Computed properties of Ca2CoNi3 (C2/m)

Ca2CoNi3 was derived from Ca2RhPt3 (R-3m; itself a constructed crystal) by replacing Rh by Co, then replacing Pt by Ni.

How was it computed?
The DFT code relaxed the cell in PBEsol, with the DFT code's soft PAW datasets, plane waves to 420 eV, Gaussian smearing of 0.1 eV. A copy was also relaxed with the machine-learned potential PET-OMat-S and r2SCAN.

Computing times, on virtual CPUs of a shared AMD EPYC server
Method | k-points | One run
PBEsol | 6×6×4 | 2.2 min on 1 CPU
r2SCAN | 6×6×4 | 96 s on 2 CPUs
HSE06 | 6×6×4 | 3.7 min on 16 CPUs
PET-OMat-S | n/a | under 1 s on 1 CPU
PBEsol+DMFT (w2dynamics) | 8×8×8 | not given
One run is the wall time to compute the 12-atom cell from scratch, at fixed geometry with those k-points, plus any analysis of its bands, orbitals and charges, which differs between methods. DMFT's k-points and times are for primitive cells, which can have fewer atoms, and one run covers its bands and all the iterations of its loop.

The relaxed crystal lies within 0.1 Å of the higher symmetry R-3m. In a test of crystals so near a higher symmetry, about one in twenty had stopped over 1 meV per atom short of its minimum. The density of states is a broadened average over interpolated bands, and can be 20% or more from the value at the Fermi level itself. Bulk Ca2CoNi3 was computed with one antiparallel order, which can lower its symmetry. At its relaxed geometry under PBEsol, the parallel order ends within 15 meV per magnetic atom, so the true order is left open.

Where are the atoms?
The crystal is monoclinic (C2/m). Its 12-atom cell in POSCAR format:
Ca2CoNi3
1.0
2.4991 1.4428 4.0135
-2.5175 4.3605 0
-5.0268 -2.9022 4.038
Ca Co Ni
4 2 6
Direct
0.7488 0 0.3739
0.2512 0 0.6261
0.2488 0.5 0.8739
0.7512 0.5 0.1261
0 0 0
0.5 0.5 0.5
0.25 0.75 0.25
0.5 0 0
0.25 0.25 0.25
0.75 0.25 0.75
0 0.5 0.5
0.75 0.75 0.75

What is known of its stability?
At 0 K, PBEsol finds no imaginary vibration at the zone centre.

What does the calculation predict?
Formation energy (eV/atom): PBEsol gives −0.079, PET-OMat-S gives −0.094, r2SCAN gives −0.032
Volume per atom (Å³): PBEsol gives 14.66, PET-OMat-S gives 15.40, r2SCAN gives 15.39
Bulk modulus (GPa): PBEsol gives 101, PET-OMat-S gives 90, r2SCAN gives 92
Density of states within 0.4 eV of E_F (states/eV per atom): PBEsol gives 1.05, r2SCAN gives 0.73

It has no band gap in PBEsol, and the states at the Fermi level are mainly Ni d and Co d. The hybrid HISS in a DFT program has no result, as its electronic state failed the program's own checks. Dynamical mean-field theory (PBEsol+DMFT in w2dynamics; U = 7.3 eV and J = 0.88 eV on Co d; U = 8.5 eV and J = 0.93 eV on Ni d) describes the paramagnet at 600 K. Such results depend on U and J. The paramagnet is a Fermi liquid. It has a mass enhancement of 1.9 and no large unscreened d moment.